Relaxed structures from a DFT study of the aqueous equilibrium [Hg(H2O)6]²⁺ + C5H7O2⁻ ⇌ [Hg(C5H7O2)(H2O)2]⁺ + 4 H2O; ligand, in any protonation state: acetylacetonate

They can include metastable forms and fragments. Learned potentials proposed many of the starting structures.

A dissolved species (5 C, 13 H, 1 Hg and 5 O atoms, charge +1, singlet), relaxed in B3LYP-D4 in a continuum of water:
24
pbc="F F F"
Hg -1.297 -0.342 0.156
C 0.565 3.184 0.611
C 0.738 1.71 0.835
O 1.13 1.261 1.912
C 0.427 0.821 -0.338
C 1.485 -0.181 -0.737
C 1.496 -0.566 -2.192
O 2.304 -0.633 0.055
H -0.447 3.382 0.222
H 1.274 3.511 -0.169
H 0.737 3.745 1.538
H 0.104 1.4 -1.211
H 1.957 0.261 -2.759
H 2.085 -1.48 -2.345
H 0.473 -0.694 -2.576
O -0.096 -1.226 2.422
O -3.246 -1.176 0.725
O -1.002 -2.819 -0.577
H -0.687 -1.087 3.177
H 0.49 -0.438 2.413
H -3.997 -0.648 0.4
H -3.363 -2.07 0.353
H -0.085 -3.058 -0.366
H -1.044 -2.857 -1.546

A dissolved species (5 C, 11 H, 1 Hg and 4 O atoms, charge +1, singlet), relaxed in B3LYP-D4 in a continuum of water:
21
pbc="F F F"
Hg -0.308 -0.403 -1.532
C -2.182 1.505 0.979
C -1.113 0.463 1.165
O -1.209 -0.425 2
C 0.112 0.617 0.279
C 1.399 0.075 0.856
C 2.513 1.064 1.018
O 1.515 -1.1 1.195
H -3.114 1.194 1.469
H -1.825 2.444 1.435
H -2.352 1.708 -0.089
H 0.218 1.662 -0.033
H 2.727 1.534 0.044
H 2.18 1.873 1.691
H 3.414 0.582 1.418
O -0.665 -1.306 -3.463
O -0.044 -2.834 -0.387
H -1.181 -2.131 -3.399
H -1.161 -0.723 -4.068
H 0.574 -3.384 -0.893
H 0.504 -2.419 0.314

A dissolved species (5 C, 9 H, 1 Hg and 3 O atoms, charge +1, singlet), relaxed in B3LYP-D4 in a continuum of water:
18
pbc="F F F"
Hg -1.775 0.652 -0.497
C 0.71 -1.775 -1.577
C 0.409 -1.325 -0.177
O 0.37 -2.1 0.77
C 0.2 0.166 0.034
C 0.468 0.585 1.47
C 1.908 0.83 1.813
O -0.435 0.703 2.284
H 0.104 -1.226 -2.313
H 1.768 -1.533 -1.782
H 0.562 -2.858 -1.676
H 0.825 0.729 -0.673
H 2.535 -0.003 1.455
H 2.241 1.732 1.271
H 2.034 0.975 2.893
O -3.815 1.139 -0.999
H -3.912 1.502 -1.899
H -4.197 1.806 -0.396

A dissolved species (5 C, 13 H, 1 Hg and 5 O atoms, charge +1, singlet), relaxed in B3LYP-D4 in a continuum of water:
24
pbc="F F F"
Hg 0.98 0.828 0.381
C -1.43 0.55 -2.329
C 0.013 0.132 -2.335
O 0.74 0.382 -3.294
C 0.603 -0.609 -1.161
C -0.18 -1.708 -0.489
C 0.647 -2.816 0.107
O -1.406 -1.726 -0.441
H -1.6 1.307 -3.107
H -2.05 -0.335 -2.545
H -1.737 0.924 -1.343
H 1.612 -0.953 -1.418
H 1.015 -3.45 -0.718
H 1.531 -2.415 0.625
H 0.041 -3.426 0.789
O 0.521 -0.273 2.703
O -1.038 2.397 1.093
O 1.753 2.467 1.654
H 0.192 -1.172 2.544
H -0.224 0.191 3.117
H -1.419 2.799 0.296
H -1.747 1.836 1.446
H 0.957 2.927 1.984
H 2.223 2.142 2.442

A dissolved species (5 C, 9 H, 1 Hg and 3 O atoms, charge +1, singlet), relaxed in B3LYP-D4 in a continuum of water:
18
pbc="F F F"
Hg -1.767 0.659 -0.52
C 0.713 -1.786 -1.58
C 0.406 -1.327 -0.184
O 0.356 -2.097 0.767
C 0.204 0.165 0.019
C 0.471 0.592 1.452
C 1.912 0.832 1.795
O -0.432 0.717 2.265
H 0.112 -1.24 -2.322
H 1.772 -1.549 -1.781
H 0.561 -2.869 -1.674
H 0.833 0.722 -0.691
H 2.532 -0.011 1.451
H 2.254 1.724 1.242
H 2.036 0.99 2.874
O -3.792 1.155 -1.072
H -3.843 1.873 -1.731
H -4.327 1.449 -0.311

A dissolved species with 12 outer waters (5 C, 37 H, 1 Hg and 17 O atoms, charge +1, singlet), relaxed in B3LYP-D4 in a continuum of water:
60
pbc="F F F"
Hg 0.106 0.058 -0.905
C -0.701 -2.513 -3.949
C 0.321 -1.547 -3.429
O 0.792 -0.687 -4.18
C 0.829 -1.628 -2.015
C 0.545 -2.824 -1.161
C 1.711 -3.371 -0.389
O -0.573 -3.337 -1.078
H -0.807 -2.387 -5.033
H -0.422 -3.549 -3.706
H -1.667 -2.32 -3.459
H 1.902 -1.393 -2.028
H 2.39 -3.87 -1.103
H 2.281 -2.553 0.075
H 1.378 -4.091 0.369
O -0.71 -0.67 1.448
O -0.622 1.981 -0.29
O 2.234 0.583 0.642
H -1.679 -0.842 1.351
H -0.662 0.169 1.969
H -0.577 2.62 -1.052
H -1.521 1.983 0.163
H 2.033 1.432 1.105
H 2.181 -0.123 1.324
O 1.873 1.733 -3.319
H 2.586 1.501 -2.675
H 1.512 0.866 -3.61
O -2.771 1.878 1.218
H -2.191 1.851 2.006
H -3.091 0.949 1.125
O -3.019 -2.052 -1.378
H -2.15 -2.513 -1.325
H -3.651 -2.736 -1.644
O 1.592 2.98 1.815
H 2.23 3.351 2.443
H 1.486 3.662 1.102
O 1.277 4.823 -0.166
H 2.115 5.228 -0.437
H 0.911 4.414 -0.986
O 1.64 -1.374 2.564
H 0.739 -1.4 2.163
H 1.982 -2.279 2.524
O 0.986 0.144 4.793
H 0.509 -0.39 5.446
H 1.276 -0.495 4.101
O -3.389 -0.8 0.994
H -3.994 -1.301 1.588
H -3.361 -1.285 0.131
O 3.809 0.928 -1.533
H 3.314 0.779 -0.69
H 4.494 1.577 -1.317
O 0.135 3.498 -2.306
H 0.759 2.847 -2.737
H -0.365 3.923 -3.019
O -0.536 1.62 2.993
H -0.084 1.16 3.738
H 0.169 2.166 2.576
O -5.079 -2.208 2.679
H -4.642 -2.487 3.499
H -5.835 -1.677 2.976

A dissolved species with 12 outer waters (5 C, 33 H, 1 Hg and 15 O atoms, charge +1, singlet), relaxed in B3LYP-D4 in a continuum of water:
54
pbc="F F F"
Hg 0.624 1.014 -1.438
C 2.686 -1.914 -1.607
C 2.601 -0.944 -0.462
O 2.581 -1.34 0.705
C 2.592 0.514 -0.813
C 3.008 1.47 0.276
C 4.152 2.382 -0.049
O 2.452 1.489 1.371
H 2.268 -1.496 -2.533
H 3.757 -2.12 -1.781
H 2.191 -2.858 -1.344
H 3.17 0.669 -1.733
H 5.048 1.773 -0.257
H 3.926 2.935 -0.976
H 4.348 3.079 0.776
O -1.176 1.882 -2.14
H -1.718 1.247 -2.718
H -1.718 2.106 -1.316
O -3.244 -0.33 0.033
H -3.075 0.636 0.118
H -2.442 -0.662 -0.439
O -2.543 0.263 -3.659
H -2.801 0.698 -4.487
H -3.397 0.026 -3.209
O -1.095 3.539 3.351
H -0.316 4.073 3.566
H -0.745 2.758 2.856
O -2.297 2.275 0.168
H -1.528 2.008 0.73
H -2.599 3.138 0.545
O 3.34 -4.026 1.236
H 3.109 -3.094 1.026
H 4.009 -4.271 0.579
O -2.901 4.562 1.55
H -2.23 4.311 2.233
H -2.564 5.38 1.153
O -1.659 -0.936 2.365
H -2.344 -0.776 1.682
H -1.09 -1.635 1.966
O -0.892 -1.192 -1.121
H -0.917 -1.701 -1.945
H -0.529 -1.804 -0.431
O -4.779 -0.329 -2.233
H -5.139 -1.216 -2.387
H -4.324 -0.381 -1.354
O -0.309 1.385 1.824
H -0.69 0.505 2.071
H 0.65 1.262 1.661
O 0.888 -5.224 0.878
H 0.685 -5.768 1.654
H 1.814 -4.906 1.02
O 0.037 -2.623 0.994
H 0.202 -3.598 0.968
H 0.926 -2.231 1.076

A dissolved species with 12 outer waters (5 C, 41 H, 1 Hg and 19 O atoms, charge +1, singlet), relaxed in B3LYP-D4 in a continuum of water:
66
pbc="F F F"
Hg 0.929 -0.323 -0.244
C -2.516 -1.554 -0.854
C -1.282 -1.666 -1.695
O -1.325 -1.417 -2.907
C 0.027 -2.081 -1.107
C 0.081 -3.151 -0.066
C 1.326 -3.992 -0.055
O -0.846 -3.371 0.719
H -3.269 -0.949 -1.374
H -2.915 -2.57 -0.698
H -2.293 -1.139 0.136
H 0.743 -2.293 -1.911
H 1.239 -4.726 -0.875
H 2.218 -3.383 -0.254
H 1.426 -4.529 0.896
O -1.1 -1.542 2.879
O -0.984 1.422 0.219
O 2.29 1.075 0.655
H -1.266 -2.028 2.051
H -1.517 -0.657 2.765
H -1.484 1.618 -0.605
H -1.617 1.219 0.945
H 1.787 1.891 0.97
H 2.748 0.677 1.464
O 0.909 1.201 -2.372
H 1.084 0.636 -3.16
H 1.362 2.065 -2.499
O 1.626 -1.959 2.897
H 0.667 -1.731 2.923
H 1.699 -2.858 3.293
O 3.397 0.01 2.77
H 4.27 -0.366 2.577
H 2.789 -0.772 2.891
O -0.647 -5.281 2.701
H -1.411 -5.125 3.277
H -0.731 -4.612 1.98
O 0.777 3.098 1.34
H 0.044 2.66 0.834
H 1.05 3.898 0.823
O 1.703 3.842 -2.591
H 0.824 4.143 -2.944
H 2.361 4.126 -3.245
O 1.635 5.19 -0.185
H 1.756 4.747 -1.06
H 2.524 5.469 0.083
O -2.217 0.97 2.606
H -3.144 1.109 2.851
H -1.693 1.659 3.091
O -0.841 4.516 -3.276
H -1.26 3.661 -2.999
H -1.033 4.6 -4.222
O 1.724 -4.547 3.867
H 0.853 -4.86 3.515
H 1.651 -4.62 4.83
O -0.533 2.792 3.738
H -0.015 3.041 2.934
H -0.937 3.616 4.047
O -1.677 2.084 -2.35
H -0.772 1.695 -2.454
H -2.266 1.534 -2.917
O -3.146 0.36 -3.958
H -4.053 0.191 -3.662
H -2.618 -0.396 -3.611
O 0.99 -0.741 -4.309
H 0.736 -0.483 -5.208
H 0.165 -1.09 -3.9
